Relaxed structures from a DFT study of gaseous GeN; name: germanium mononitride

They can include metastable forms and fragments. An ion may have rearranged or come apart. Learned potentials proposed many of the starting structures.

The neutral form of the molecule with SMILES [Ge]#N (1 Ge and 1 N atoms, doublet), relaxed in ωB97X-D3(BJ):
2
pbc="F F F"
Ge 0.856 0.112 -0.027
N -0.856 -0.112 0.027

The cation of the molecule with SMILES [Ge]#N (1 Ge and 1 N atoms, charge +1, triplet), relaxed in ωB97X-D3(BJ):
2
pbc="F F F"
Ge 0.942 0.094 -0.039
N -0.942 -0.094 0.039

The anion of the molecule with SMILES [Ge]#N (1 Ge and 1 N atoms, charge -1, singlet), relaxed in ωB97X-D3(BJ):
2
pbc="F F F"
Ge 0.826 0.074 -0.038
N -0.826 -0.074 0.038
